Crystal record: Nb3TiB2Sn2 (P3m1)

Nb3TiB2Sn2 was derived from Nb3TiC2Sn2 (P3m1; itself a constructed crystal) by replacing C by B.

r2SCAN: meta-GGA DFT, gave the structure
HSE06: hybrid DFT, relaxed for itself
PBEsol: plane-wave DFT, relaxed for itself

Computing times, on virtual CPUs of a shared Intel Xeon server
Method | k-points | One run
r2SCAN | 12×12×3 | 2 min on 1 CPU
PBEsol | 12×12×3 | 78 s on 1 CPU
HISS | 10×10×3 | 1.7 min on 6 CPUs
HSE06 | 10×10×3 | 86 s on 6 CPUs
One run is the wall time to compute the 8-atom cell from scratch, at fixed geometry with those k-points, plus any analysis of its bands, orbitals and charges, which differs between methods.

HSE06 tends to make a metal's bands too wide and its moments too large, so a GGA is often nearer to measurement. The density of states is a broadened average over interpolated bands, and can be 20% or more from the value at the Fermi level itself.

{"space_group": "P3m1 (No. 156)", "abc_angstrom": [3.272, 3.272, 14.035], "angles": [90, 90, 120], "sites": [["B", "1c", 0.6667, 0.3333, 0.4182], ["B", "1c", 0.6667, 0.3333, 0.9212], ["Ti", "1a", 0, 0, 0.004], ["Nb", "1a", 0, 0, 0.3305], ["Nb", "1b", 0.3333, 0.6667, 0.5062], ["Nb", "1b", 0.3333, 0.6667, 0.8334], ["Sn", "1a", 0, 0, 0.6697], ["Sn", "1b", 0.3333, 0.6667, 0.1663]]}

At 0 K, PBEsol finds no imaginary vibration at the zone centre.

Formation energy (eV/atom): r2SCAN gives −0.515, HSE06 gives −0.566, PBEsol gives −0.526
Volume per atom (Å³): r2SCAN gives 16.27, HSE06 gives 16.06, PBEsol gives 15.90
Bulk modulus (GPa): r2SCAN gives 150, PBEsol gives 154
Density of states at E_F (states/eV per atom): r2SCAN gives 0.46, HSE06 gives 0.38, PBEsol gives 0.48
Shear modulus (GPa): r2SCAN gives 86, PBEsol gives 87
Debye temperature from elasticity (K): r2SCAN gives 444, PBEsol gives 445

It has no band gap in r2SCAN, and the states at the Fermi level are mainly Nb d and Ti d. It has none in HISS or HSE06 either.